Relaxed structures from a DFT study of Co(CH3C(O)CHC(CH2)O)(acac) adsorbed on Si-terminated CoSi2(111)

They can include metastable forms and reference structures, such as a clean host or a free molecule. Learned potentials proposed many of the starting structures, and made any amorphous part.

A slab (C10Co49H13O4Si96), relaxed in rev-vdW-DF2 with the first 72 atoms held:
172
Lattice="13.1029 0 0 -6.5515 11.3475 0 0 0 30" pbc="T T F"
Si 4.368 0 6
Si 10.919 0 6
Si 1.092 1.891 6
Si 7.643 1.891 6
Si -2.184 3.783 6
Si 4.368 3.783 6
Si 1.092 5.674 6
Si 7.643 5.674 6
Si -2.184 7.565 6
Si 4.368 7.565 6
Si -5.46 9.456 6
Si 1.092 9.456 6
Co 2.184 0 6.772
Co 8.735 0 6.772
Co -1.092 1.891 6.772
Co 5.46 1.891 6.772
Co 2.184 3.783 6.772
Co 8.735 3.783 6.772
Co -1.092 5.674 6.772
Co 5.459 5.674 6.772
Co -4.368 7.565 6.772
Co 2.184 7.565 6.772
Co -1.092 9.456 6.772
Co 5.459 9.456 6.772
Si 0 0 7.544
Si 6.551 0 7.544
Si 3.276 1.891 7.544
Si 9.827 1.891 7.544
Si 0 3.783 7.544
Si 6.551 3.783 7.544
Si -3.276 5.674 7.544
Si 3.276 5.674 7.544
Si 0 7.565 7.544
Si 6.551 7.565 7.544
Si -3.276 9.456 7.544
Si 3.276 9.456 7.544
Si 2.184 0 9.088
Si 8.735 0 9.088
Si -1.092 1.891 9.088
Si 5.46 1.891 9.088
Si 2.184 3.783 9.088
Si 8.735 3.783 9.088
Si -1.092 5.674 9.088
Si 5.459 5.674 9.088
Si -4.368 7.565 9.088
Si 2.184 7.565 9.088
Si -1.092 9.456 9.088
Si 5.459 9.456 9.088
Co 0 0 9.861
Co 6.551 0 9.861
Co 3.276 1.891 9.861
Co 9.827 1.891 9.861
Co 0 3.783 9.861
Co 6.551 3.783 9.861
Co -3.276 5.674 9.861
Co 3.276 5.674 9.861
Co 0 7.565 9.861
Co 6.551 7.565 9.861
Co -3.276 9.456 9.861
Co 3.276 9.456 9.861
Si 4.368 0 10.633
Si 10.919 0 10.633
Si 1.092 1.891 10.633
Si 7.643 1.891 10.633
Si -2.184 3.783 10.633
Si 4.368 3.783 10.633
Si 1.092 5.674 10.633
Si 7.643 5.674 10.633
Si -2.184 7.565 10.633
Si 4.368 7.565 10.633
Si -5.46 9.456 10.633
Si 1.092 9.456 10.633
Si 0.005 0.02 12.183
Si 3.272 1.891 12.188
Si 9.831 1.902 12.184
Si 0.007 3.793 12.185
Si 6.53 3.766 12.181
Si -3.263 5.663 12.171
Si 3.26 5.67 12.175
Si 0.012 7.547 12.184
Si 6.541 7.565 12.176
Si -3.266 9.454 12.169
Si 3.279 9.453 12.186
Si 0.003 11.33 12.186
Co 10.924 0.012 12.931
Co 1.096 1.905 12.949
Co 7.637 1.882 12.931
Co 7.639 5.651 12.905
Co 4.366 7.561 12.946
Co 1.102 9.441 12.945
Co -5.463 9.471 12.936
Co -2.181 11.342 12.939
Co -2.171 3.792 12.958
Co 4.35 3.779 12.957
Co 1.092 5.668 12.991
Co -2.17 7.554 12.955
Si 8.73 7.553 13.571
Si 2.192 0.006 13.709
Si -1.079 1.908 13.718
Si 5.458 1.884 13.707
Si 8.737 3.778 13.688
Si 5.451 5.667 13.68
Si 2.188 7.557 13.746
Si -1.082 9.442 13.696
Si 5.454 9.467 13.695
Si 2.189 11.343 13.699
Si 2.179 3.785 13.772
Si -1.09 5.677 13.763
Si 10.933 0.045 15.232
Si 7.649 1.884 15.24
Si 7.639 5.64 15.206
Si 1.107 1.898 15.27
Si 4.346 3.766 15.27
Si 10.914 3.783 15.273
Si 1.085 5.671 15.3
Si -2.214 7.59 15.289
Si 4.371 7.568 15.253
Si 1.11 9.438 15.267
Si -5.467 9.507 15.258
Si -2.174 11.325 15.251
Co 8.675 7.575 15.786
Co 8.741 0.008 16.001
Co -1.072 1.916 16.032
Co 5.469 1.878 16.011
Co 8.737 3.77 15.988
Co 5.487 5.657 15.98
Co -1.086 9.451 15.99
Co 5.453 9.488 16.001
Co -4.354 11.345 16.015
Co -1.141 5.698 16.085
Co 2.224 7.537 16.117
Co 2.158 3.784 16.166
Si 3.309 1.847 16.619
Si 9.727 5.718 16.641
Si 6.532 7.577 16.564
Si 3.297 9.509 16.59
Si 0 0.017 16.702
Si 9.835 1.891 16.696
Si 6.56 3.767 16.652
Si 3.404 5.654 16.733
Si 0 7.608 16.704
Si 0.009 11.332 16.684
Si -0.041 3.79 16.75
Si -3.3 9.409 16.767
C 1.996 7.008 18.141
C 1.83 4.302 18.179
O 0.537 7.161 18.32
O 0.333 4.321 18.381
C 2.539 5.619 18.448
Co -0.763 5.853 18.67
C 9.315 6.232 18.657
H 8.227 6.36 18.702
C -3.571 8.809 18.677
C -3.012 7.462 18.84
H -4.653 8.877 18.858
H 1.851 2.287 19.011
O -1.752 7.383 19.016
H 3.717 7.986 19.042
H 2.242 9.002 18.992
H 3.408 3.163 19.142
C 2.62 7.979 19.138
C 2.313 3.269 19.188
H 7.939 3.961 19.309
O -2.069 4.704 19.293
C 9.804 5.013 19.291
H -3.007 9.535 19.28
H 3.086 5.598 19.403
C 8.842 4.066 19.929
H 9.311 3.085 20.072
H 2.037 3.604 20.206
H 2.361 7.661 20.166
H 8.532 4.47 20.908

A slab (C10Co49H13O4Si96, net moment 1.1 μB), relaxed in rev-vdW-DF2 with the first 72 atoms held:
172
Lattice="13.1029 0 0 -6.5515 11.3475 0 0 0 30" pbc="T T F"
Si 4.368 0 6
Si 10.919 0 6
Si 1.092 1.891 6
Si 7.643 1.891 6
Si -2.184 3.783 6
Si 4.368 3.783 6
Si 1.092 5.674 6
Si 7.643 5.674 6
Si -2.184 7.565 6
Si 4.368 7.565 6
Si -5.46 9.456 6
Si 1.092 9.456 6
Co 2.184 0 6.772
Co 8.735 0 6.772
Co -1.092 1.891 6.772
Co 5.46 1.891 6.772
Co 2.184 3.783 6.772
Co 8.735 3.783 6.772
Co -1.092 5.674 6.772
Co 5.459 5.674 6.772
Co -4.368 7.565 6.772
Co 2.184 7.565 6.772
Co -1.092 9.456 6.772
Co 5.459 9.456 6.772
Si 0 0 7.544
Si 6.551 0 7.544
Si 3.276 1.891 7.544
Si 9.827 1.891 7.544
Si 0 3.783 7.544
Si 6.551 3.783 7.544
Si -3.276 5.674 7.544
Si 3.276 5.674 7.544
Si 0 7.565 7.544
Si 6.551 7.565 7.544
Si -3.276 9.456 7.544
Si 3.276 9.456 7.544
Si 2.184 0 9.088
Si 8.735 0 9.088
Si -1.092 1.891 9.088
Si 5.46 1.891 9.088
Si 2.184 3.783 9.088
Si 8.735 3.783 9.088
Si -1.092 5.674 9.088
Si 5.459 5.674 9.088
Si -4.368 7.565 9.088
Si 2.184 7.565 9.088
Si -1.092 9.456 9.088
Si 5.459 9.456 9.088
Co 0 0 9.861
Co 6.551 0 9.861
Co 3.276 1.891 9.861
Co 9.827 1.891 9.861
Co 0 3.783 9.861
Co 6.551 3.783 9.861
Co -3.276 5.674 9.861
Co 3.276 5.674 9.861
Co 0 7.565 9.861
Co 6.551 7.565 9.861
Co -3.276 9.456 9.861
Co 3.276 9.456 9.861
Si 4.368 0 10.633
Si 10.919 0 10.633
Si 1.092 1.891 10.633
Si 7.643 1.891 10.633
Si -2.184 3.783 10.633
Si 4.368 3.783 10.633
Si 1.092 5.674 10.633
Si 7.643 5.674 10.633
Si -2.184 7.565 10.633
Si 4.368 7.565 10.633
Si -5.46 9.456 10.633
Si 1.092 9.456 10.633
Si 3.284 1.897 12.188
Si 9.823 1.886 12.191
Si -0.003 3.776 12.182
Si 6.549 3.776 12.18
Si 3.263 5.666 12.171
Si 9.811 5.665 12.187
Si 6.549 7.549 12.178
Si 0.007 7.564 12.184
Si -3.274 9.447 12.181
Si 3.276 9.454 12.172
Si 0.011 11.332 12.178
Si 6.551 11.345 12.184
Co 1.097 1.887 12.94
Co 10.915 3.78 12.938
Co 1.089 5.666 12.936
Co -2.178 7.551 12.925
Co 4.357 7.555 12.914
Co 7.64 9.448 12.933
Co -2.178 11.339 12.94
Co 4.369 11.344 12.946
Co 7.64 1.886 12.96
Co 4.366 3.802 12.956
Co 7.626 5.661 12.976
Co 1.11 9.445 12.97
Si -1.093 1.892 13.714
Si 5.454 1.892 13.681
Si 2.183 3.78 13.727
Si 8.73 3.777 13.716
Si -1.091 5.667 13.718
Si 2.173 7.547 13.737
Si 8.735 7.556 13.685
Si -1.084 9.447 13.689
Si 5.462 9.451 13.705
Si -4.368 11.346 13.704
Si 2.186 11.346 13.721
Si 5.464 5.678 13.752
Si 4.354 7.557 15.136
Si 10.912 3.783 15.246
Si 1.072 5.661 15.235
Si -2.158 7.548 15.232
Si -5.457 9.451 15.244
Si 1.087 1.889 15.254
Si 7.639 1.861 15.287
Si 4.374 3.82 15.258
Si 7.592 5.69 15.322
Si 1.114 9.418 15.284
Si -2.187 11.33 15.259
Si 4.398 11.326 15.252
Co 8.762 0.007 15.995
Co 5.437 1.903 15.954
Co 12.016 1.872 16.025
Co 2.179 3.777 16.043
Co 8.698 3.787 16.01
Co -1.095 5.654 16.033
Co -4.332 7.563 15.963
Co -1.078 9.434 15.973
Co 5.461 9.411 16.014
Co -4.38 11.333 16.008
Co 5.412 5.801 16.089
Co 2.221 7.497 16.065
Si 3.269 1.866 16.634
Si 9.848 1.965 16.637
Si 6.507 0.009 16.723
Si -0.009 3.765 16.712
Si 9.821 5.672 16.686
Si 0.002 7.548 16.685
Si -3.258 9.447 16.667
Si 3.299 9.443 16.709
Si 6.548 11.312 16.686
Si 6.529 3.761 16.756
Si 3.223 5.511 16.944
Si 6.699 7.663 16.862
Co 4.332 7.635 17.495
O 4.748 5.437 17.982
O 2.663 10.468 18.012
C 5.779 4.499 18.498
O 6.638 7.51 18.567
C 0.517 11.252 18.623
H 7.497 0.906 18.808
C 1.56 10.223 18.757
H 4.327 2.916 18.85
C 6.859 5.205 19.236
O 3.538 7.928 19.22
C 7.244 6.497 19.278
H -0.348 11.079 19.277
C 5.098 3.479 19.394
H -3.981 7.489 19.498
C 1.444 9.093 19.54
H 5.838 2.761 19.779
C 2.407 8.062 19.782
H 7.447 4.527 19.862
C 8.36 7.006 20.134
H 0.524 9.02 20.121
H 1.682 6.116 20.216
H 4.632 3.996 20.251
H 8.829 6.201 20.712
C 2.05 6.993 20.781
H 7.98 7.776 20.825
H 2.949 6.676 21.325
H 1.267 7.303 21.484

A slab (C10Co49H13O4Si96, net moment 0.8 μB), relaxed in rev-vdW-DF2 with the first 72 atoms held:
172
Lattice="13.1029 0 0 -6.5515 11.3475 0 0 0 30" pbc="T T F"
Si 4.368 0 6
Si 10.919 0 6
Si 1.092 1.891 6
Si 7.643 1.891 6
Si -2.184 3.783 6
Si 4.368 3.783 6
Si 1.092 5.674 6
Si 7.643 5.674 6
Si -2.184 7.565 6
Si 4.368 7.565 6
Si -5.46 9.456 6
Si 1.092 9.456 6
Co 2.184 0 6.772
Co 8.735 0 6.772
Co -1.092 1.891 6.772
Co 5.46 1.891 6.772
Co 2.184 3.783 6.772
Co 8.735 3.783 6.772
Co -1.092 5.674 6.772
Co 5.459 5.674 6.772
Co -4.368 7.565 6.772
Co 2.184 7.565 6.772
Co -1.092 9.456 6.772
Co 5.459 9.456 6.772
Si 0 0 7.544
Si 6.551 0 7.544
Si 3.276 1.891 7.544
Si 9.827 1.891 7.544
Si 0 3.783 7.544
Si 6.551 3.783 7.544
Si -3.276 5.674 7.544
Si 3.276 5.674 7.544
Si 0 7.565 7.544
Si 6.551 7.565 7.544
Si -3.276 9.456 7.544
Si 3.276 9.456 7.544
Si 2.184 0 9.088
Si 8.735 0 9.088
Si -1.092 1.891 9.088
Si 5.46 1.891 9.088
Si 2.184 3.783 9.088
Si 8.735 3.783 9.088
Si -1.092 5.674 9.088
Si 5.459 5.674 9.088
Si -4.368 7.565 9.088
Si 2.184 7.565 9.088
Si -1.092 9.456 9.088
Si 5.459 9.456 9.088
Co 0 0 9.861
Co 6.551 0 9.861
Co 3.276 1.891 9.861
Co 9.827 1.891 9.861
Co 0 3.783 9.861
Co 6.551 3.783 9.861
Co -3.276 5.674 9.861
Co 3.276 5.674 9.861
Co 0 7.565 9.861
Co 6.551 7.565 9.861
Co -3.276 9.456 9.861
Co 3.276 9.456 9.861
Si 4.368 0 10.633
Si 10.919 0 10.633
Si 1.092 1.891 10.633
Si 7.643 1.891 10.633
Si -2.184 3.783 10.633
Si 4.368 3.783 10.633
Si 1.092 5.674 10.633
Si 7.643 5.674 10.633
Si -2.184 7.565 10.633
Si 4.368 7.565 10.633
Si -5.46 9.456 10.633
Si 1.092 9.456 10.633
Si 6.549 0.017 12.185
Si 3.272 1.891 12.184
Si 9.818 1.893 12.175
Si -0.026 3.779 12.183
Si 6.552 3.781 12.189
Si 3.273 5.667 12.169
Si 9.825 5.67 12.181
Si -0.015 7.559 12.171
Si 6.564 7.555 12.187
Si -3.275 9.456 12.186
Si 3.275 9.456 12.175
Si 6.549 11.335 12.183
Co 4.367 0.005 12.94
Co 1.085 1.884 12.929
Co 4.362 3.781 12.94
Co 1.079 5.661 12.946
Co 7.648 5.666 12.948
Co -2.191 7.565 12.943
Co 4.38 7.562 12.943
Co -5.454 9.449 12.945
Co 1.079 9.465 12.93
Co 4.361 11.338 12.941
Co 7.643 1.899 12.963
Co 10.893 3.782 12.974
Si 2.177 7.561 13.589
Si 8.739 0.011 13.7
Si 5.455 1.891 13.718
Si 12.005 1.89 13.669
Si 2.17 3.776 13.684
Si -1.1 5.679 13.716
Si 5.458 5.663 13.704
Si 8.739 7.55 13.727
Si -1.092 9.457 13.709
Si 5.472 9.453 13.708
Si -4.367 11.342 13.714
Si 8.724 3.784 13.774
Si 1.115 1.864 15.241
Si 1.087 9.495 15.245
Si 4.395 11.332 15.248
Si 7.649 1.91 15.285
Si 4.331 3.774 15.251
Si 10.877 3.804 15.286
Si 1.108 5.679 15.28
Si 7.63 5.663 15.268
Si -2.181 7.592 15.257
Si 4.416 7.564 15.268
Si -5.43 9.437 15.261
Si -2.183 11.334 15.256
Co 2.225 7.613 15.809
Co -1.073 1.895 15.936
Co 8.751 0.025 16.003
Co 5.444 1.876 16.023
Co 2.157 3.767 15.971
Co -1.089 5.726 16.015
Co 5.437 5.663 16.003
Co 8.747 7.528 16.042
Co -1.077 9.455 16.02
Co 5.503 9.453 16.022
Co -4.35 11.321 16.024
Co 8.68 3.801 16.182
Si 6.46 3.776 16.622
Si 3.301 9.48 16.611
Si 0.014 0.022 16.669
Si 3.254 1.894 16.692
Si 9.89 1.872 16.7
Si -0.047 3.799 16.686
Si -3.231 5.694 16.74
Si 3.239 5.698 16.731
Si 6.558 7.544 16.697
Si 0.082 7.583 16.669
Si -3.258 9.432 16.716
Si 0.012 11.345 16.681
C 9.108 3.869 18.233
O 10.088 4.975 18.326
Co -1.109 4.908 18.532
C 9.711 2.518 18.589
C 2.853 5.995 18.678
C 0.732 7.426 18.674
C 1.397 6.118 18.811
H 1.416 8.276 18.79
O 0.73 5.038 18.937
H 8.921 1.848 18.962
H 7.561 5.218 18.967
H 3.413 6.896 18.965
C 8.025 4.257 19.234
H 3.226 5.095 19.185
H 10.858 0.189 19.307
C 10.94 2.336 19.35
H 7.238 3.488 19.282
O -1.418 6.691 19.344
O -1.218 3.165 19.422
C -0.55 7.597 19.352
H -0.509 9.739 19.408
C 11.138 0.996 20.006
C -0.855 8.898 20.027
H 8.48 4.357 20.238
H -1.932 8.988 20.21
H 12.183 0.875 20.312
H 10.483 0.908 20.888
H -0.316 8.943 20.989

A slab (C10Co49H13O4Si96), relaxed in rev-vdW-DF2 with the first 72 atoms held:
172
Lattice="13.1029 0 0 -6.5515 11.3475 0 0 0 30" pbc="T T F"
Si 4.368 0 6
Si 10.919 0 6
Si 1.092 1.891 6
Si 7.643 1.891 6
Si -2.184 3.783 6
Si 4.368 3.783 6
Si 1.092 5.674 6
Si 7.643 5.674 6
Si -2.184 7.565 6
Si 4.368 7.565 6
Si -5.46 9.456 6
Si 1.092 9.456 6
Co 2.184 0 6.772
Co 8.735 0 6.772
Co -1.092 1.891 6.772
Co 5.46 1.891 6.772
Co 2.184 3.783 6.772
Co 8.735 3.783 6.772
Co -1.092 5.674 6.772
Co 5.459 5.674 6.772
Co -4.368 7.565 6.772
Co 2.184 7.565 6.772
Co -1.092 9.456 6.772
Co 5.459 9.456 6.772
Si 0 0 7.544
Si 6.551 0 7.544
Si 3.276 1.891 7.544
Si 9.827 1.891 7.544
Si 0 3.783 7.544
Si 6.551 3.783 7.544
Si -3.276 5.674 7.544
Si 3.276 5.674 7.544
Si 0 7.565 7.544
Si 6.551 7.565 7.544
Si -3.276 9.456 7.544
Si 3.276 9.456 7.544
Si 2.184 0 9.088
Si 8.735 0 9.088
Si -1.092 1.891 9.088
Si 5.46 1.891 9.088
Si 2.184 3.783 9.088
Si 8.735 3.783 9.088
Si -1.092 5.674 9.088
Si 5.459 5.674 9.088
Si -4.368 7.565 9.088
Si 2.184 7.565 9.088
Si -1.092 9.456 9.088
Si 5.459 9.456 9.088
Co 0 0 9.861
Co 6.551 0 9.861
Co 3.276 1.891 9.861
Co 9.827 1.891 9.861
Co 0 3.783 9.861
Co 6.551 3.783 9.861
Co -3.276 5.674 9.861
Co 3.276 5.674 9.861
Co 0 7.565 9.861
Co 6.551 7.565 9.861
Co -3.276 9.456 9.861
Co 3.276 9.456 9.861
Si 4.368 0 10.633
Si 10.919 0 10.633
Si 1.092 1.891 10.633
Si 7.643 1.891 10.633
Si -2.184 3.783 10.633
Si 4.368 3.783 10.633
Si 1.092 5.674 10.633
Si 7.643 5.674 10.633
Si -2.184 7.565 10.633
Si 4.368 7.565 10.633
Si -5.46 9.456 10.633
Si 1.092 9.456 10.633
Si 6.528 0 12.184
Si 3.272 1.895 12.18
Si 9.833 1.884 12.183
Si 0.011 3.772 12.183
Si 6.564 3.794 12.182
Si -3.278 5.68 12.176
Si 3.288 5.693 12.181
Si -0.011 7.566 12.183
Si 6.565 7.588 12.185
Si -3.293 9.456 12.183
Si 3.278 9.464 12.186
Si -6.542 11.334 12.181
Co 7.641 1.884 12.921
Co -2.182 3.786 12.922
Co 4.377 3.796 12.917
Co 1.102 5.676 12.921
Co 7.65 5.694 12.946
Co -2.201 7.57 12.946
Co 4.379 7.587 12.944
Co 1.081 9.459 12.922
Co 4.338 0.002 12.955
Co 1.099 1.875 12.962
Co -5.45 9.465 13.012
Co 4.381 11.344 12.952
Si -1.087 1.89 13.693
Si 5.453 1.897 13.692
Si 2.194 3.786 13.693
Si 8.739 3.781 13.679
Si -1.087 5.67 13.676
Si 5.47 5.698 13.7
Si 2.184 7.575 13.698
Si -1.11 9.46 13.7
Si 2.177 11.345 13.698
Si 2.178 -0.001 13.792
Si -4.363 7.564 13.765
Si 5.466 9.464 13.767
Si 7.625 1.886 15.229
Si -2.188 3.8 15.232
Si 4.393 3.825 15.207
Si 1.121 5.674 15.229
Si 1.068 9.459 15.22
Si 4.362 0.012 15.264
Si 1.099 1.903 15.268
Si 7.652 5.653 15.258
Si -2.16 7.535 15.251
Si 4.371 7.586 15.262
Si -5.45 9.454 15.319
Si 4.348 11.341 15.26
Co 8.71 0 16.006
Co -1.112 1.926 15.99
Co 5.448 1.903 15.99
Co 2.214 3.788 15.993
Co 8.726 3.766 15.967
Co -1.056 5.671 15.966
Co 5.469 5.698 16
Co 2.184 7.569 16.001
Co -1.101 9.462 16.002
Co -4.33 7.501 16.096
Co 5.459 9.463 16.15
Co -4.375 11.342 16.21
Si 3.31 1.95 16.64
Si 9.812 1.888 16.645
Si 0.028 3.786 16.648
Si 3.21 9.465 16.614
Si 6.531 0.006 16.698
Si 12.985 0.095 16.728
Si 6.54 3.785 16.651
Si -3.211 5.579 16.733
Si 3.286 5.682 16.695
Si 6.545 7.533 16.712
Si 0.01 7.58 16.653
Si -3.213 9.382 16.703
C -4.738 10.714 18.079
C 2.515 0.651 18.204
C 6.048 9.457 18.169
O 6.75 8.141 18.347
O -3.896 9.59 18.369
C 6.92 10.675 18.443
H 1.887 1.45 18.623
H 3.485 0.55 18.709
Co 8.583 7.823 18.701
H -2.431 4.252 18.925
C -2.982 5.197 18.866
H 4.26 8.561 19.031
H 4.323 10.347 19.138
H 8.515 3.003 19.214
H -0.281 5.513 19.209
C 4.922 9.424 19.191
C 8.735 5.134 19.289
O 7.99 6.158 19.26
C -2.244 6.372 19.287
O -2.771 7.524 19.258
H -6.389 11.145 19.419
H 7.065 3.896 19.798
C 8.161 3.857 19.811
C -0.849 6.241 19.807
H -0.341 7.213 19.796
H 5.354 9.345 20.207
H 8.506 3.706 20.849
H -0.887 5.867 20.846

A slab (C10Co49H13O4Si96, net moment 0.8 μB), relaxed in rev-vdW-DF2 with the first 72 atoms held:
172
Lattice="13.1029 0 0 -6.5515 11.3475 0 0 0 30" pbc="T T F"
Si 4.368 0 6
Si 10.919 0 6
Si 1.092 1.891 6
Si 7.643 1.891 6
Si -2.184 3.783 6
Si 4.368 3.783 6
Si 1.092 5.674 6
Si 7.643 5.674 6
Si -2.184 7.565 6
Si 4.368 7.565 6
Si -5.46 9.456 6
Si 1.092 9.456 6
Co 2.184 0 6.772
Co 8.735 0 6.772
Co -1.092 1.891 6.772
Co 5.46 1.891 6.772
Co 2.184 3.783 6.772
Co 8.735 3.783 6.772
Co -1.092 5.674 6.772
Co 5.459 5.674 6.772
Co -4.368 7.565 6.772
Co 2.184 7.565 6.772
Co -1.092 9.456 6.772
Co 5.459 9.456 6.772
Si 0 0 7.544
Si 6.551 0 7.544
Si 3.276 1.891 7.544
Si 9.827 1.891 7.544
Si 0 3.783 7.544
Si 6.551 3.783 7.544
Si -3.276 5.674 7.544
Si 3.276 5.674 7.544
Si 0 7.565 7.544
Si 6.551 7.565 7.544
Si -3.276 9.456 7.544
Si 3.276 9.456 7.544
Si 2.184 0 9.088
Si 8.735 0 9.088
Si -1.092 1.891 9.088
Si 5.46 1.891 9.088
Si 2.184 3.783 9.088
Si 8.735 3.783 9.088
Si -1.092 5.674 9.088
Si 5.459 5.674 9.088
Si -4.368 7.565 9.088
Si 2.184 7.565 9.088
Si -1.092 9.456 9.088
Si 5.459 9.456 9.088
Co 0 0 9.861
Co 6.551 0 9.861
Co 3.276 1.891 9.861
Co 9.827 1.891 9.861
Co 0 3.783 9.861
Co 6.551 3.783 9.861
Co -3.276 5.674 9.861
Co 3.276 5.674 9.861
Co 0 7.565 9.861
Co 6.551 7.565 9.861
Co -3.276 9.456 9.861
Co 3.276 9.456 9.861
Si 4.368 0 10.633
Si 10.919 0 10.633
Si 1.092 1.891 10.633
Si 7.643 1.891 10.633
Si -2.184 3.783 10.633
Si 4.368 3.783 10.633
Si 1.092 5.674 10.633
Si 7.643 5.674 10.633
Si -2.184 7.565 10.633
Si 4.368 7.565 10.633
Si -5.46 9.456 10.633
Si 1.092 9.456 10.633
Si 3.273 1.889 12.186
Si 9.823 1.892 12.186
Si 0.004 3.777 12.186
Si 6.543 3.779 12.186
Si 3.275 5.673 12.189
Si 9.816 5.659 12.17
Si 0.013 7.556 12.177
Si 6.547 7.56 12.179
Si -3.284 9.45 12.176
Si 3.28 9.453 12.187
Si -0.003 11.341 12.176
Si 6.559 11.333 12.192
Co 4.356 0 12.941
Co 10.919 0.003 12.933
Co 1.093 1.883 12.941
Co 7.636 1.886 12.939
Co -2.182 3.783 12.95
Co 4.363 3.779 12.941
Co 1.095 5.671 12.946
Co -2.18 7.548 12.898
Co 1.101 9.449 12.946
Co 7.634 5.669 12.956
Co 4.365 7.563 12.953
Co 7.651 9.44 12.974
Si -1.089 1.886 13.711
Si 5.456 1.885 13.71
Si 2.181 3.776 13.722
Si 8.737 3.783 13.686
Si -1.085 5.66 13.721
Si 5.455 5.674 13.714
Si 8.741 7.545 13.7
Si 2.18 7.562 13.738
Si -1.089 9.46 13.651
Si 5.459 9.455 13.697
Si -4.372 11.342 13.724
Si 2.179 11.346 13.706
Si -2.132 7.544 15.139
Si 10.911 0.001 15.247
Si 4.378 0.002 15.261
Si 1.092 1.887 15.255
Si 7.637 1.903 15.256
Si -2.174 3.795 15.27
Si 4.359 3.785 15.257
Si 1.091 5.669 15.259
Si 7.625 5.684 15.298
Si 4.351 7.566 15.277
Si 7.659 9.374 15.306
Si 1.087 9.467 15.275
Co -1.109 9.416 15.905
Co 8.712 0.012 16.003
Co -1.09 1.896 16.008
Co 5.458 1.881 16.012
Co 2.171 3.781 16.028
Co 8.731 3.799 15.964
Co 5.442 5.686 16.007
Co -4.241 7.461 15.986
Co 5.457 9.452 15.978
Co -4.387 11.329 16.031
Co -1.098 5.7 16.053
Co 2.18 7.565 16.058
Si 13.076 0.003 16.672
Si 3.265 1.89 16.681
Si 9.826 1.884 16.656
Si -0.011 3.784 16.705
Si 6.54 3.783 16.668
Si 3.272 5.661 16.713
Si 0.019 7.56 16.694
Si -3.277 9.502 16.652
Si 3.278 9.481 16.688
Si 6.568 7.567 16.76
Si -0.013 11.334 16.76
Si -3.154 5.496 16.985
Co -2.26 7.663 17.594
O -0.196 10.79 18.403
O 9.966 4.853 18.62
C 6.907 7.811 18.706
H 7.07 8.893 18.813
O -3.836 7.548 18.895
H 5.186 1.799 19.035
C 8.108 7.032 19.054
O -1.183 8.238 19.115
H 5.995 7.485 19.225
H 8.883 2.611 19.495
C 8.946 4.737 19.46
C -0.774 11.163 19.527
C 7.965 5.695 19.567
C 5.748 1.275 19.829
H 6.77 1.683 19.796
H 7.047 5.443 20.1
C 8.939 3.451 20.211
C -1.401 8.822 20.221
C -1.278 10.226 20.416
H 9.896 3.338 20.745
H 5.292 1.486 20.803
H 8.112 3.396 20.928
H -2.787 7.487 21.123
C -1.822 7.953 21.377
H -1.612 10.613 21.379
H -1.093 7.137 21.491
H -1.908 8.506 22.32
